Relaxed crystal structures

TiGeSi (Fdd2), relaxed in r2SCAN:
{"group": "Fdd2", "cell": {"a": 4.902, "b": 8.644, "c": 8.428}, "sites": [["Ti", "8a", 0, 0, 0], ["Si", "8a", 0, 0, 0.3332], ["Ge", "8a", 0, 0, 0.6629]]}

TiCuSi (Pnma), relaxed in r2SCAN:
{"group": "Pnma", "cell": {"a": 6.166, "b": 3.733, "c": 7.081}, "sites": [["Ti", "4c", 0.0174, 0.25, 0.6846], ["Cu", "4c", 0.1561, 0.25, 0.0688], ["Si", "4c", 0.769, 0.25, 0.1148]]}

Ti2CuZnSi2 (Pmn21), relaxed in r2SCAN:
{"group": "Pmn2_1", "cell": {"a": 3.685, "b": 6.226, "c": 7.332}, "sites": [["Ti", "2a", 0, 0.7704, 0.685], ["Ti", "2a", 0, 0.2732, 0.8406], ["Cu", "2a", 0, 0.9042, 0.0789], ["Zn", "2a", 0, 0.4008, 0.4448], ["Si", "2a", 0, 0.5219, 0.138], ["Si", "2a", 0, 0.0126, 0.3877]]}

Ti2Cu2GeSi (Pmn21), relaxed in r2SCAN:
{"group": "Pmn2_1", "cell": {"a": 3.765, "b": 6.23, "c": 7.152}, "sites": [["Ti", "2a", 0, 0.7746, 0.685], ["Ti", "2a", 0, 0.2635, 0.8159], ["Cu", "2a", 0, 0.9109, 0.0687], ["Cu", "2a", 0, 0.3954, 0.4328], ["Ge", "2a", 0, 0.5151, 0.1172], ["Si", "2a", 0, 0.0171, 0.3855]]}

Ti2CuAuSi2 (Pmn21), relaxed in r2SCAN:
{"group": "Pmn2_1", "cell": {"a": 3.787, "b": 6.321, "c": 7.369}, "sites": [["Ti", "2a", 0, 0.7825, 0.685], ["Ti", "2a", 0, 0.2659, 0.8364], ["Cu", "2a", 0, 0.9076, 0.0784], ["Au", "2a", 0, 0.3984, 0.4471], ["Si", "2a", 0, 0.5138, 0.1364], ["Si", "2a", 0, 0.008, 0.3862]]}

Ti2GeSi (Pmn21), relaxed in r2SCAN:
{"group": "Pmn2_1", "cell": {"a": 3.675, "b": 6.617, "c": 5.048}, "sites": [["Ti", "2a", 0, 0.9302, 0.127], ["Ti", "2a", 0, 0.4229, 0.3669], ["Si", "2a", 0, 0.7973, 0.651], ["Ge", "2a", 0, 0.2971, 0.8474]]}

HfTi3Si4 (Pm), relaxed in r2SCAN:
{"group": "Pm", "cell": {"a": 6.617, "b": 3.665, "c": 5.059, "beta": 90.51}, "sites": [["Hf", "1a", 0.177, 0, 0.13], ["Ti", "1a", 0.6762, 0, 0.3735], ["Ti", "1b", 0.3255, 0.5, 0.6271], ["Ti", "1b", 0.8248, 0.5, 0.8735], ["Si", "1a", 0.0403, 0, 0.643], ["Si", "1a", 0.5488, 0, 0.8527], ["Si", "1b", 0.4685, 0.5, 0.144], ["Si", "1b", 0.9467, 0.5, 0.3627]]}

Ti3TaSi4 (Pm), relaxed in r2SCAN:
{"group": "Pm", "cell": {"a": 6.483, "b": 3.654, "c": 4.994, "beta": 89.89}, "sites": [["Ta", "1a", 0.177, 0, 0.13], ["Ti", "1a", 0.6764, 0, 0.3732], ["Ti", "1b", 0.3247, 0.5, 0.6304], ["Ti", "1b", 0.828, 0.5, 0.8762], ["Si", "1a", 0.0444, 0, 0.6453], ["Si", "1a", 0.5475, 0, 0.8558], ["Si", "1b", 0.4628, 0.5, 0.146], ["Si", "1b", 0.9524, 0.5, 0.3644]]}

Ti2CuAuSi2 (Immm), relaxed in r2SCAN:
{"group": "Immm", "cell": {"a": 3.624, "b": 3.707, "c": 13.293}, "sites": [["Cu", "2b", 0, 0.5, 0.5], ["Au", "2d", 0.5, 0, 0.5], ["Ti", "4i", 0, 0, 0.3247], ["Si", "4i", 0, 0, 0.1348]]}

Ti2CuAuSi2 (P-4m2), relaxed in r2SCAN:
{"group": "P-4m2", "cell": {"a": 3.669, "c": 6.648}, "sites": [["Cu", "1a", 0, 0, 0], ["Au", "1b", 0.5, 0.5, 0], ["Ti", "2g", 0, 0.5, 0.6424], ["Si", "2g", 0, 0.5, 0.2628]]}

Ti2CuAuSi2 (Pmc21), relaxed in r2SCAN:
{"group": "Pmc2_1", "cell": {"a": 3.781, "b": 7.344, "c": 6.329}, "sites": [["Ti", "2a", 0, 0.4206, 0.024], ["Ti", "2b", 0.5, 0.07, 0.9797], ["Cu", "2a", 0, 0.8137, 0.1559], ["Au", "2b", 0.5, 0.6798, 0.8479], ["Si", "2a", 0, 0.8868, 0.7652], ["Si", "2b", 0.5, 0.6416, 0.2416]]}
